Relaxed structures: amorphous SiO2/HfO2 with an oxide layer of 75% Rb and 25% Sn

Each slab has the added oxide between SiO2 below and HfO2 above. Learned potentials melted, quenched and relaxed it. DFT then relaxed only its middle, for up to 12 steps.

A slab (Hf24O103Rb6Si24Sn2), relaxed in r2SCAN:
159
Lattice="10.5 0 0 0 10.5 0 0 0 29" pbc="T T F"
O 0.125 0.099 5.076
O 0.422 7.996 5.133
O 2.744 9.601 5.283
O 8.546 9.056 5.38
O 8.246 1.367 5.5
Si 1.164 9.407 5.542
O 8.871 6.288 5.643
O 7.656 3.997 5.685
Si 9.131 0.048 5.783
Si 9.46 7.758 5.863
O 4.395 0.877 6.233
O 6.388 6.367 6.22
O 4.925 8.612 6.298
Si 7.702 5.45 6.419
Si 7.792 2.586 6.49
Si 3.871 9.848 6.468
O 3.899 6.18 6.94
O 3.931 3.467 7.044
Si 5.206 7.167 6.981
O 6.352 2.299 7.144
O 1.158 9.436 7.153
Si 4.771 2.083 7.276
O 9.299 10.493 7.412
O 9.624 7.905 7.499
O 8.867 2.793 7.701
Si 3.706 4.853 7.876
O 7.91 5.144 8.025
Si 10.282 9.322 7.96
O 3.472 9.816 8.055
O 5.641 7.363 8.546
O 2.251 5.004 8.575
O 4.45 1.598 8.789
Si 8.786 3.986 8.812
O 10.239 4.536 9.191
O 4.648 4.891 9.246
Si 3.961 0.104 9.351
O 10.458 9.369 9.543
Si 1.255 4.529 9.745
O 7.947 3.358 9.98
Si 5.803 8.138 9.962
O 5.042 9.578 9.989
O 1.622 3.03 10.299
O 2.881 0.288 10.517
O 7.448 0.826 10.498
O 7.255 8.621 10.498
O 9.883 1.794 10.807
Si 4.944 5.354 10.791
Si 8.308 2.11 10.923
O 5.229 6.962 10.948
O 1.304 5.477 11.069
Si 10.251 9.005 11.105
O 6.134 4.428 11.333
O 9.731 7.509 11.329
Si 0.726 2.357 11.487
Si 7.528 9.957 11.454
O 1.179 9.194 11.834
O 9.135 9.923 11.826
O 3.817 5.01 11.901
O 8.407 5.453 11.904
Rb 5.005 1.775 12.018
Si 2.306 10.361 12.02
O 1.486 1.258 12.361
O 7.891 2.769 12.364
Si 7.345 4.344 12.405
O 0.278 3.535 12.52
Si 0.946 5.016 12.591
Si 9.14 6.714 12.613
O 6.637 10.198 12.704
O 3.327 10.006 13.142
O 10.466 6.056 13.302
Si 3.722 4.801 13.539
O 2.112 4.931 13.694
O 8.386 7.53 13.76
O 6.989 4.66 13.896
O 4.353 3.442 14.116
Rb 5.515 8.285 14.062
O 4.399 5.897 14.513
Rb 8.195 0.815 14.744
Rb 1.936 7.733 14.745
Rb 3.976 1.073 15.411
Rb 9.321 4.049 15.442
Sn 5.719 4.558 15.464
Sn 8.393 7.476 15.875
O 6.497 2.798 15.992
O 6.901 6.123 16.112
O 10.123 6.554 16.104
O 7.348 9.181 16.051
O 5.133 4.637 17.476
O 5.375 0.741 17.723
O 0.112 0.915 17.821
O 7.876 0.923 17.829
O 2.429 4.352 17.788
O 5.413 7.876 17.845
O 2.563 8.01 17.761
O 2.6 0.921 17.89
O 10.49 4.268 17.853
O 7.986 7.668 17.943
Hf 6.575 2.522 18.002
O 7.703 4.331 18.004
O 0.131 8.082 18.005
Hf 6.6 9.589 18.028
Hf 1.051 6.154 18.058
Hf 6.514 6.126 18.231
Hf 1.237 2.642 18.34
Hf 1.272 9.712 18.366
Hf 4.02 0.864 19.348
O 5.012 2.712 19.329
Hf 3.825 4.441 19.256
Hf 3.922 7.885 19.299
Hf 9.157 0.912 19.401
Hf 9.103 4.347 19.429
Hf 9.237 7.932 19.488
O 4.994 6.087 19.608
O 10.263 6.117 19.559
O 5.058 9.62 19.576
O 10.314 2.615 19.746
O 2.447 6.159 19.708
O 7.792 9.602 19.747
O 7.778 2.573 19.844
O 10.339 9.742 19.797
O 2.536 2.679 19.857
O 7.766 6.114 19.904
O 2.563 9.646 19.868
O 3.665 0.884 21.509
O 8.917 0.885 21.521
O 3.665 4.391 21.514
O 8.916 4.387 21.522
O 3.664 7.883 21.511
O 8.918 7.882 21.521
O 1.138 0.884 21.707
O 6.39 0.885 21.711
O 1.136 4.387 21.701
O 6.391 4.386 21.711
O 1.135 7.881 21.707
O 6.389 7.885 21.713
Hf 2.254 2.636 21.989
Hf 7.507 2.635 22.001
Hf 2.256 6.135 21.994
Hf 7.507 6.137 22.005
Hf 2.253 9.633 21.991
Hf 7.505 9.635 22.003
Hf 4.915 0.884 23.095
Hf 10.172 0.883 23.102
Hf 4.919 4.385 23.099
Hf 10.173 4.384 23.102
Hf 4.915 7.884 23.099
Hf 10.17 7.882 23.105
O 0.82 2.637 23.518
O 3.622 2.636 23.463
O 6.064 2.635 23.523
O 8.877 2.635 23.476
O 0.819 6.13 23.525
O 3.621 6.144 23.472
O 6.063 6.133 23.527
O 8.874 6.14 23.481
O 0.82 9.631 23.524
O 3.622 9.636 23.464
O 6.064 9.635 23.527
O 8.878 9.636 23.474

A slab (Hf24O103Rb6Si24Sn2), relaxed in r2SCAN:
159
Lattice="10.5 0 0 0 10.5 0 0 0 29" pbc="T T F"
O 7.008 1.477 5.1
O 7.602 4.289 5.133
O 7.91 9.407 5.185
O 3.692 1.853 5.3
O 3.615 4.779 5.401
O 8.846 6.849 5.358
O 2.352 7.379 5.476
O 5.194 10.15 5.504
O 0.074 8.82 5.708
Si 6.789 10.482 5.744
O 2.514 9.981 5.802
Si 7.038 2.917 5.87
Si 9.007 8.393 5.911
Si 7.943 5.652 6.005
Si 3.836 0.393 6.054
Si 3.943 3.288 6.055
Si 2.973 6.073 6.223
Si 1.629 8.667 6.196
O 6.534 6.389 6.317
O 5.534 3.272 6.41
O 8.116 2.613 7.036
O 1.665 5.462 6.974
O 4.109 6.675 7.229
O 2.869 3.189 7.284
O 8.678 5.124 7.369
O 6.96 10.434 7.365
O 8.649 8.45 7.509
O 0.127 3.354 7.588
Si 5.672 6.67 7.649
O 3.984 0.674 7.66
Si 1.584 4.051 7.752
O 1.655 8.47 7.823
Si 9.042 3.619 7.884
O 6.181 8.06 8.345
Si 7.398 9.168 8.285
O 5.913 5.393 8.617
Si 3.565 0.224 9.199
O 1.622 4.538 9.335
O 2.008 10.357 9.324
O 0.428 7.039 9.407
Si 1.226 8.788 9.353
O 8.866 3.231 9.46
O 4.399 9.366 9.636
O 7.715 9.733 9.736
O 10.343 9.441 9.951
O 4.362 6.722 10.09
Si 1.061 5.819 10.174
Si 5.729 5.881 10.179
O 4.052 1.262 10.38
O 2.249 8.143 10.494
Si 3.85 8.175 10.555
Si 9.01 9.857 10.678
O 6.923 6.825 10.811
Si 8.566 2.51 10.875
O 9.1 0.961 11.132
O 6.971 2.438 11.119
O 5.473 4.614 11.109
O 1.06 5.609 11.701
O 8.702 8.727 11.863
Si 4.137 1.096 12.033
Si 6.012 3.398 12
O 9.148 3.546 12.021
Si 7.641 7.474 12.128
O 4.199 8.246 12.121
O 5.375 0.035 12.498
O 4.788 2.554 12.579
O 2.813 0.84 12.814
O 8.41 6.198 12.835
Rb 1.426 7.998 13.044
Rb 1.549 3.338 13.145
O 6.555 8.141 13.149
O 6.903 4.047 13.217
Si 8.479 4.562 13.155
Si 5.159 9.056 13.15
Rb 8.548 0.765 14.174
O 9.197 4.349 14.542
O 4.42 9.043 14.559
O 1.494 9.44 15.378
Rb 4.687 1.501 15.471
Rb 6.37 6.086 15.512
O 2.862 6.71 15.521
O 0.273 2.044 15.64
O 6.732 10.35 15.705
Rb 10.018 7.461 15.876
O 0.955 4.922 16.131
Hf 3.226 8.54 16.084
Sn 9.967 3.711 16.379
Hf 1.102 0.467 16.558
O 8.175 3.989 17.189
Hf 2.533 5.538 17.169
O 4.96 8.244 17.191
O 7.798 7.685 17.294
Sn 6.679 9.355 17.323
O 10.056 10.129 17.285
O 2.942 10.38 17.26
O 4.598 5.516 17.437
O 3.086 3.589 17.933
O 2.599 7.446 18.001
O 7.83 0.191 18.41
O 10.355 3.407 18.431
O 10.134 7.212 18.59
O 5.085 0.302 18.716
O 1.241 1.296 18.712
Hf 4.996 4.264 18.937
Hf 4.844 7.31 19.014
O 1.549 5.321 19.089
Hf 9.931 0.041 19.197
O 6.459 2.802 19.17
Hf 8.419 3.692 19.166
O 6.429 5.737 19.155
Hf 8.157 7.214 19.228
Hf 3.017 0.131 19.272
O 6.432 8.482 19.349
Hf 1.738 3.317 19.377
Hf 1.269 7.368 19.55
O 1.173 9.405 19.532
Hf 6.61 0.851 19.73
O 8.922 1.821 19.975
O 3.474 2.061 19.98
O 8.929 5.408 19.988
O 3.956 5.556 19.997
O 3.734 8.808 19.974
O 8.997 8.973 20.035
O 2.351 0.218 21.579
O 7.6 0.201 21.579
O 2.351 3.712 21.573
O 7.601 3.702 21.573
O 2.35 7.22 21.576
O 7.601 7.205 21.577
O 4.88 0.209 21.772
O 10.13 0.211 21.775
O 4.88 3.709 21.769
O 10.13 3.709 21.775
O 4.88 7.212 21.771
O 10.128 7.214 21.776
Hf 3.765 1.96 22.058
Hf 9.016 1.958 22.06
Hf 3.768 5.461 22.054
Hf 9.018 5.458 22.06
Hf 3.763 8.961 22.061
Hf 9.014 8.961 22.063
Hf 1.101 0.214 23.166
Hf 6.349 0.204 23.163
Hf 1.105 3.712 23.161
Hf 6.353 3.704 23.159
Hf 1.103 7.215 23.163
Hf 6.351 7.205 23.162
O 2.398 1.967 23.535
O 7.645 1.953 23.531
O 7.65 5.449 23.532
O 2.401 5.464 23.527
O 7.645 8.95 23.537
O 2.396 8.966 23.536
O 5.204 1.957 23.586
O 10.455 1.964 23.591
O 5.207 5.458 23.583
O 10.46 5.463 23.586
O 5.203 8.957 23.589
O 10.453 8.966 23.592

A slab (Hf24O103Rb6Si24Sn2), relaxed in r2SCAN:
159
Lattice="10.5 0 0 0 10.5 0 0 0 30" pbc="T T F"
O 9.705 2.914 5.534
O 0.666 5.363 5.452
O 2.442 7.147 5.822
O 4.953 0.424 5.893
O 10.183 0.298 5.961
O 7.594 1.298 5.972
O 0.193 8.203 6.058
O 2.316 9.972 6.059
Si 9.18 1.547 6.311
Si 10.303 4.247 6.268
O 4.221 5.457 6.3
Si 0.956 6.766 6.275
O 5.508 2.968 6.428
O 4.506 8.368 6.52
Si 0.749 9.684 6.524
Si 6.073 1.426 6.575
O 6.653 5.391 6.565
Si 3.874 9.891 6.595
O 9.153 5.271 6.726
Si 3.725 6.947 6.758
Si 5.353 4.503 6.945
O 0.578 3.699 7.589
Si 7.882 5.614 7.571
O 9.308 1.839 7.909
O 0.909 6.389 7.875
O 6.154 0.969 8.14
O 7.91 7.113 8.221
O 0.769 9.697 8.157
O 3.804 10.355 8.159
O 3.369 6.848 8.354
O 5.13 4.514 8.566
Si 10.492 2.656 8.684
O 7.689 4.542 8.792
Si 4.909 0.551 9.109
O 1.204 1.643 9.062
Si 2.011 6.292 9.06
Si 0.9 0.103 9.47
Si 6.319 4.601 9.659
O 2.24 4.837 9.77
O 4.27 1.814 9.907
Si 7.637 7.052 9.882
O 9.903 3.377 9.981
O 9.94 0.104 10.201
O 6.33 6.111 10.248
O 1.496 7.237 10.28
O 5.659 10.235 10.262
O 8.955 6.411 10.544
O 7.308 8.438 10.595
O 1.992 10.131 10.57
O 6.219 3.417 10.746
Si 4.882 2.595 11.197
Si 2.42 4.402 11.336
Si 6.677 9.679 11.381
Si 10.152 3.337 11.576
Si 9.574 0.409 11.74
O 3.83 3.725 11.654
O 1.262 3.379 11.797
Si 1.452 7.053 11.897
O 8.034 10.425 11.962
O 9.578 1.956 12.166
O 2.361 5.75 12.249
Si 9.069 6.12 12.166
Si 1.909 9.9 12.18
O 9.427 4.532 12.322
O 5.23 1.634 12.439
O 10.483 6.919 12.522
O 2.154 8.345 12.564
O 0.338 10.256 12.608
O 5.676 9.566 12.68
O 3.122 0.168 12.909
O 7.846 6.572 13.007
Si 4.731 0.319 13.301
Rb 5.336 6.906 13.932
Rb 8.812 8.694 14.238
O 4.926 0.45 14.855
O 6.844 8.856 16.217
Rb 1.524 9.658 16.444
O 9.749 8.289 16.635
O 4.308 8.403 16.59
Rb 8.215 2.953 16.924
Hf 5.095 10.277 16.859
Rb 4.037 3.451 17.15
O 6.127 5.528 17.25
Sn 5.893 7.446 17.351
O 9.781 0.453 17.532
O 6.813 0.615 17.528
O 3.509 0.738 17.488
Hf 8.467 9.386 17.477
Rb 10.163 6.102 18.125
O 7.596 7.572 18.565
O 1.87 4.79 19.108
O 5.184 9.738 19.081
O 1.445 1.996 19.199
O 8.234 4.627 19.239
O 4.914 7.112 19.18
O 1.454 9.902 19.319
O 4.998 1.829 19.401
O 8.45 1.938 19.391
Hf 3.109 0.835 19.532
Hf 10.23 0.81 19.513
O 8.476 9.87 19.479
O 4.949 4.565 19.556
Hf 6.691 5.787 19.593
Hf 6.756 0.787 19.67
Hf 3.344 5.825 19.81
O 10.17 7.602 20.505
O 2.975 7.565 20.738
Hf 1.372 3.501 20.79
Hf 4.956 8.64 20.761
Hf 8.55 3.439 20.867
Hf 8.421 8.493 20.926
Hf 1.276 8.707 20.9
O 10.267 2.246 21.026
O 3.155 2.33 21.024
Sn 5.024 3.147 21.008
O 6.721 7.38 21.013
O 6.774 2.189 21.21
O 3.357 10.058 21.215
O 10.233 4.715 21.328
O 6.627 9.95 21.291
O 10.207 10.061 21.338
O 6.744 4.741 21.364
O 3.1 4.836 21.436
O 1.45 3.626 22.993
O 4.953 3.623 22.988
O 8.452 3.627 22.987
O 1.459 8.877 22.974
O 4.953 8.875 22.985
O 8.452 8.877 22.978
O 1.457 0.906 23.171
O 4.958 0.902 23.184
O 8.455 0.905 23.178
O 1.458 6.151 23.177
O 4.956 6.151 23.178
O 8.456 6.154 23.176
Hf 3.207 5.036 23.471
Hf 6.706 5.037 23.467
Hf 10.205 5.039 23.472
Hf 3.205 10.288 23.463
Hf 6.706 10.289 23.469
Hf 10.206 10.292 23.457
Hf 1.455 2.371 24.573
Hf 4.957 2.374 24.573
Hf 8.456 2.376 24.571
Hf 1.459 7.628 24.561
Hf 4.957 7.622 24.568
Hf 8.457 7.627 24.563
O 3.205 3.668 24.947
O 6.704 3.668 24.942
O 10.199 3.672 24.949
O 3.2 8.92 24.938
O 6.709 8.917 24.941
O 10.207 8.922 24.928
O 3.202 1.225 24.992
O 6.709 1.226 24.999
O 10.208 1.228 24.989
O 3.208 6.477 24.993
O 6.707 6.476 24.991
O 10.208 6.482 24.991

A slab (Hf24O103Rb6Si24Sn2), relaxed in r2SCAN:
159
Lattice="10.5 0 0 0 10.5 0 0 0 30" pbc="T T F"
O 9.567 7.525 5.438
O 6.724 8.22 5.417
O 1.742 6.793 5.894
O 4.538 7.1 5.938
Si 8.147 7.855 6.206
Si 0.199 6.823 6.417
Si 5.357 8.448 6.355
O 7.968 3.675 6.587
O 10.166 5.298 6.666
Si 3.17 6.574 6.666
O 4.016 9.436 6.697
O 6.979 1.038 6.879
O 5.403 3.307 6.867
O 3.407 5.007 6.918
O 8.493 9.266 6.988
O 7.877 6.436 7.051
Si 6.842 2.643 7.215
Si 8.683 5.002 7.272
O 6.141 8.973 7.712
Si 7.304 10.127 7.7
Si 4.506 4.257 7.834
O 0.11 7.643 7.819
O 3.148 7.397 8.071
Si 3.329 9.028 8.146
O 1.824 9.548 8.395
O 5.345 5.358 8.747
O 6.963 2.756 8.825
O 3.683 3.305 8.845
O 8.854 4.557 8.846
Si 0.592 8.653 8.982
O 7.638 0.006 9.226
O 9.391 1.949 9.472
O 4.172 9.455 9.462
O 10.077 9.801 9.466
Si 8.351 3.208 9.592
Si 9.062 0.411 9.943
O 0.953 7.707 10.216
Si 5.309 5.757 10.324
Si 3.239 3.718 10.366
O 1.977 4.749 10.471
O 4.404 7.061 10.556
O 6.758 6.085 10.884
Si 4.203 8.617 10.886
O 4.558 4.467 11.035
O 2.908 2.369 11.184
O 7.974 3.361 11.159
O 9.069 0.374 11.548
Rb 5.771 1.459 11.515
O 10.036 4.792 11.623
Si 1.366 8 11.745
O 2.833 8.691 11.72
Si 1.114 5.017 11.845
O 5.315 9.264 11.877
O 8.666 7.633 12.154
Si 7.468 6.673 12.269
O 0.898 1.232 12.425
Si 8.795 4.08 12.405
O 1.396 6.519 12.448
O 0.487 9.123 12.449
Si 10.281 0.065 12.618
Si 2.095 2.311 12.646
O 1.575 3.859 12.877
O 7.809 5.218 13.02
O 6.236 7.259 13.259
Si 5.843 8.832 13.392
O 9.162 3.097 13.591
O 7.051 9.857 13.718
O 3.198 2.05 13.75
O 9.601 10.483 14.056
Rb 5.627 4.03 14.459
O 4.707 9.052 14.531
Si 8.211 10.121 14.848
Rb 9.28 6.392 15.134
O 0.88 1.641 15.324
O 8.012 1.088 15.548
Hf 9.607 2.606 15.542
Sn 2.697 2.234 15.773
O 8.518 8.898 15.84
O 4.237 0.932 15.855
O 3.414 4.055 16.027
Rb 2.821 6.714 16.036
Si 4.707 9.892 15.981
O 0.135 4.228 16.106
O 7.963 3.503 16.437
O 6.243 9.987 16.526
Rb 0.501 9.931 16.934
O 3.828 9.088 17.049
O 5.647 3.246 17.118
Hf 6.852 1.536 17.26
O 7.36 6.517 17.405
Hf 7.574 8.533 17.723
O 9.874 2.027 17.796
O 2.223 2.508 17.798
Sn 0.386 3.782 18.026
Hf 3.989 4.097 18.046
Hf 7.181 4.551 17.998
O 4.655 5.969 18.112
O 8.178 0.059 18.287
O 1.946 5.14 18.4
O 5.368 1.029 18.593
O 9.162 4.892 18.724
O 2.33 10.469 18.78
O 7.524 2.594 18.939
O 9.127 8.017 18.935
O 6.022 8.54 18.954
Hf 4.21 9.801 19.014
O 5.695 4.093 19.476
Hf 8.937 1.275 19.667
Hf 2.05 1.547 19.907
O 3.401 3.2 19.94
Hf 5.188 6.845 19.888
O 0.697 3.2 19.966
Hf 9.011 6.432 20.036
O 3.801 8.264 20.101
Hf 5.628 2.19 20.234
Rb 1.131 8.54 20.206
Hf 2.01 4.756 20.37
O 0.215 0.665 20.544
O 7.13 6.128 20.535
O 3.902 0.761 20.657
O 7.212 0.92 20.735
O 3.686 5.744 20.734
O 0.334 5.901 20.706
O 1.986 2.008 22.33
O 5.498 2.009 22.327
O 8.991 2.014 22.328
O 1.995 7.257 22.323
O 5.49 7.259 22.325
O 8.99 7.262 22.322
O 1.992 4.728 22.518
O 5.491 4.73 22.515
O 8.991 4.735 22.523
O 1.989 9.98 22.52
O 5.49 9.982 22.524
O 8.99 9.985 22.519
Hf 0.24 0.6 22.811
Hf 3.74 0.594 22.81
Hf 7.24 0.6 22.812
Hf 0.242 5.846 22.805
Hf 3.741 5.846 22.806
Hf 7.24 5.848 22.805
Hf 1.99 3.261 23.913
Hf 5.492 3.262 23.91
Hf 8.991 3.262 23.914
Hf 1.989 8.508 23.908
Hf 5.489 8.509 23.911
Hf 8.989 8.512 23.907
O 0.238 1.966 24.288
O 3.743 1.965 24.28
O 7.245 1.967 24.288
O 0.242 4.409 24.337
O 3.741 4.407 24.336
O 7.238 4.41 24.334
O 0.243 7.216 24.277
O 3.741 7.213 24.28
O 7.239 7.216 24.279
O 0.238 9.657 24.335
O 3.737 9.656 24.339
O 7.24 9.658 24.337

A slab (Hf24O103Rb6Si24Sn2), relaxed in r2SCAN:
159
Lattice="10.5 0 0 0 10.5 0 0 0 29" pbc="T T F"
O 8.241 4.316 5.077
O 5.349 4.508 5.209
O 0.232 5.026 5.196
O 10.277 2.437 5.598
O 2.716 5.594 5.61
O 0.695 7.567 5.666
Si 9.689 3.949 5.782
O 0.072 10.287 5.845
Si 6.854 4.629 5.891
O 8.18 1.117 6.038
Si 1.188 6.043 6.013
O 2.595 9.152 6.025
Si 3.985 4.705 6.135
O 5.634 1.477 6.258
Si 0.996 9.025 6.333
Si 9.772 1.103 6.396
O 3.477 3.138 6.373
O 6.851 6.189 6.401
O 5.046 8.304 6.838
Si 7.044 1.832 6.953
O 6.988 3.467 7.043
Si 4.295 1.884 7.071
Si 3.743 9.258 7.174
Si 5.669 6.847 7.34
O 3.729 0.395 7.388
O 9.613 4.097 7.409
O 4.532 5.652 7.385
Rb 8.389 8.87 7.419
O 0.929 5.877 7.624
O 0.747 9.041 7.944
O 9.845 1.242 8.048
O 7.288 1.22 8.449
Si 10.188 5.199 8.448
O 4.702 2.615 8.455
O 3.22 8.6 8.568
O 8.946 6.193 8.732
O 6.398 7.083 8.766
Si 8.721 1.372 9.271
Si 1.754 9.223 9.328
O 1.942 0.217 9.718
Si 7.7 6.718 9.676
O 0.403 4.532 9.799
Rb 3.254 6.353 9.827
Si 4.29 2.766 9.996
O 8.886 0.02 10.105
O 2.728 3.186 10.073
O 8.265 8.1 10.199
O 8.605 2.654 10.293
O 5.189 4.09 10.283
O 1.362 8.127 10.401
O 4.76 1.519 10.897
Si 1.462 3.79 10.903
O 7.122 5.828 10.853
O 6.381 9.817 10.863
Si 7.975 9.497 10.971
Si 5.947 4.86 11.464
Si 5.784 0.575 11.765
O 0.817 2.606 11.794
O 2.1 4.971 11.848
Si 7.987 2.749 11.868
O 7.197 1.363 11.988
O 4.797 5.657 12.242
O 6.86 3.838 12.272
O 8.547 9.274 12.432
Rb 2.319 10.437 12.373
Rb 0.332 7.303 12.674
O 9.133 3.126 12.931
Si 3.339 5.242 12.995
O 5.075 0.073 13.079
Si 0.02 2.295 13.24
O 9.974 0.753 13.331
O 3.571 3.847 13.721
O 2.906 6.651 13.652
Si 8.851 10.122 13.835
O 7.502 0.217 14.393
O 0.925 2.773 14.454
O 9.391 8.885 14.723
Rb 7.402 6.889 14.959
Hf 5.585 0.061 15.112
O 1.17 9.996 15.097
O 3.401 1.137 15.251
Hf 2.709 3.236 15.512
O 3.652 9.112 15.529
Sn 3.202 6.972 15.656
O 2.451 5.112 15.842
O 5.017 5.981 15.772
Si 2.571 10.341 15.799
O 5.976 1.682 16.067
O 6.234 9.004 16.15
O 1.41 7.509 16.409
Sn 10.49 8.871 16.416
Rb 10.415 5.158 16.576
O 2.026 0.202 17.318
O 1.63 3.007 17.251
O 9.22 7.536 17.269
O 4.088 3.454 17.377
O 9.407 2.932 17.509
O 9.732 10.432 17.495
Hf 5.195 5.285 17.654
O 3.895 7.124 17.667
O 4.658 10.498 17.843
Hf 0.387 1.618 17.943
Hf 5.523 1.957 17.939
Hf 5.493 8.574 17.921
O 6.598 3.854 18.106
O 6.566 6.685 18.158
O 7.171 1.471 18.957
Hf 8.31 3.34 19.049
Hf 8.38 7.154 19.015
O 7.097 8.988 19.007
Hf 2.75 3.531 19.087
O 1.692 5.252 19.084
O 1.78 8.79 19.167
Hf 3.002 10.42 19.162
Hf 8.477 10.396 19.189
Hf 2.621 7.029 19.261
O 1.738 1.691 19.44
O 9.035 5.246 19.422
O 4.245 5.187 19.512
O 9.62 1.661 19.65
O 4.256 1.868 19.596
O 4.281 8.706 19.665
O 9.53 8.717 19.703
O 3.094 3.486 21.265
O 8.343 3.48 21.266
O 3.093 6.981 21.265
O 8.342 6.984 21.265
O 3.092 10.48 21.264
O 8.342 10.482 21.266
O 0.373 3.481 21.461
O 5.622 3.481 21.463
O 0.371 6.977 21.462
O 5.621 6.983 21.46
O 0.369 10.48 21.462
O 5.622 10.482 21.462
Hf 4.51 1.731 21.746
Hf 9.758 1.731 21.748
Hf 4.508 5.232 21.748
Hf 9.758 5.229 21.748
Hf 4.508 8.733 21.747
Hf 9.757 8.729 21.747
Hf 1.844 10.479 22.849
Hf 1.846 3.481 22.851
Hf 7.095 3.481 22.852
Hf 1.845 6.978 22.852
Hf 7.094 6.982 22.85
Hf 7.096 10.481 22.853
O 3.142 1.733 23.217
O 8.392 1.734 23.223
O 3.141 5.234 23.224
O 8.389 5.232 23.22
O 3.142 8.731 23.222
O 8.393 8.731 23.224
O 0.701 1.731 23.274
O 5.95 1.731 23.277
O 0.699 5.229 23.278
O 5.948 5.233 23.275
O 0.701 8.729 23.272
O 5.951 8.734 23.274

A slab (Hf24O103Rb6Si24Sn2), relaxed in r2SCAN:
159
Lattice="10.5 0 0 0 10.5 0 0 0 29" pbc="T T F"
O 3.003 5.303 5.067
O 2.218 7.992 5.101
O 0.328 6.162 5.301
O 0.389 10.054 5.338
O 3.007 0.001 5.63
O 3.948 2.685 5.621
Si 1.937 6.441 5.606
O 8.006 0.011 5.759
O 5.602 4.932 5.848
O 9.13 8.247 5.827
Si 4.059 4.326 5.913
Si 1.809 9.397 5.863
O 8.254 5.712 6.065
Si 9.46 9.825 6.122
Si 9.542 6.713 6.179
Si 3.913 1.186 6.34
O 5.473 0.71 6.496
Si 6.841 5.403 6.845
Si 6.946 0.243 7.002
O 2.064 6.485 7.231
O 3.537 4.511 7.394
O 1.465 8.93 7.426
O 9.767 10.467 7.612
O 6.519 6.773 7.668
O 10.076 6.903 7.705
O 3.166 1.264 7.785
O 7.048 4.171 7.9
O 6.835 9.361 7.872
O 7.665 1.368 7.953
Si 1.074 7.456 8.066
Si 9.141 1.09 8.628
Si 6.793 7.977 8.727
O 10.055 2.446 8.864
Si 3.393 3.958 8.886
O 4.808 3.156 8.992
O 1.94 3.286 8.952
Si 2.956 0.456 9.187
Si 6.21 3.873 9.293
O 3.337 9.398 9.422
O 1.404 0.732 9.527
Rb 9.42 4.96 9.633
Si 0.95 2.27 9.694
O 1.136 7.357 9.671
O 8.021 7.62 9.724
O 5.665 8.379 9.777
O 5.856 5.354 9.933
O 8.974 0.448 10.06
O 3.332 4.981 10.139
O 3.833 1.277 10.261
O 7.049 2.943 10.307
Si 4.323 8.729 10.555
Si 4.548 5.746 10.878
O 10.481 9.28 11.04
O 3.983 7.245 11.072
Si 0.597 7.811 11.231
O 0.853 2.656 11.252
Si 8.25 7.604 11.369
O 9.701 6.876 11.493
Si 9.285 10.408 11.582
Si 4.129 0.905 11.805
O 4.492 9.795 11.777
Si 6.953 2.375 11.876
O 8.24 9.1 12.045
O 8.069 1.273 12.136
O 7.241 6.553 12.102
O 5.423 1.799 12.241
O 4.963 5.22 12.339
O 1.523 7.474 12.454
O 10.458 0.617 12.601
O 2.708 1.146 12.572
Si 1.135 1.735 12.618
O 7.157 3.816 12.687
Si 6.498 5.329 12.993
Rb 10.32 5.198 13.697
O 1.079 2.746 13.841
Rb 3.317 6.141 14.436
O 6.471 5.683 14.508
Rb 0.121 9.232 14.925
Rb 6.864 8.535 15.209
O 9.48 1.856 15.302
Rb 6.769 2.649 15.364
Sn 3.495 9.947 15.489
Sn 0.851 2.517 15.877
O 5.201 0.342 15.981
O 8.937 0.703 15.97
O 1.908 0.778 15.99
O 1.605 4.363 16.04
O 3.387 9.53 17.57
O 3.575 6.79 17.678
O 0.004 6.867 17.723
O 7.16 9.659 17.715
O 0.251 1.804 17.763
O 3.709 4.333 17.797
O 7.056 4.402 17.789
O 7.049 6.903 17.813
O 0.097 9.715 17.79
O 7.043 1.651 17.891
O 10.344 4.384 17.852
Hf 1.798 5.396 17.931
Hf 5.38 0.382 18.028
O 3.59 1.548 17.993
Hf 8.812 0.356 18.064
Hf 1.831 0.35 18.201
Hf 5.322 5.543 18.234
Hf 8.758 5.578 18.275
Hf 3.506 8.143 19.232
Hf 0.092 8.222 19.269
Hf 7.071 8.291 19.292
Hf 0.019 3.039 19.401
Hf 3.609 2.976 19.369
Hf 7.045 2.997 19.383
O 1.809 4.095 19.438
O 5.253 9.326 19.367
O 8.833 9.348 19.531
O 1.851 9.337 19.585
O 8.891 1.601 19.725
O 5.346 4.151 19.684
O 8.746 4.16 19.737
O 1.816 6.793 19.679
O 1.761 1.603 19.836
O 5.354 1.615 19.813
O 5.265 6.836 19.776
O 8.819 6.86 19.801
O 0.06 2.741 21.47
O 3.562 2.739 21.473
O 7.059 2.739 21.47
O 0.069 7.987 21.454
O 3.563 7.986 21.457
O 7.066 7.99 21.456
O 7.064 5.46 21.649
O 0.065 0.213 21.658
O 3.564 0.211 21.661
O 7.063 0.213 21.665
O 0.064 5.459 21.654
O 3.566 5.457 21.656
Hf 1.816 6.574 21.937
Hf 5.314 6.576 21.935
Hf 8.815 6.577 21.935
Hf 1.814 1.328 21.952
Hf 5.313 1.328 21.957
Hf 8.815 1.328 21.954
Hf 7.064 3.995 23.05
Hf 0.066 9.236 23.042
Hf 3.564 9.235 23.045
Hf 7.065 9.237 23.046
Hf 0.062 3.993 23.052
Hf 3.565 3.992 23.055
O 1.81 2.694 23.427
O 5.315 2.697 23.43
O 8.812 2.699 23.426
O 1.814 7.938 23.413
O 5.318 7.943 23.408
O 8.817 7.944 23.408
O 1.814 5.137 23.47
O 5.316 5.141 23.471
O 8.811 5.143 23.469
O 1.814 10.38 23.474
O 5.311 10.384 23.48
O 8.817 10.385 23.475
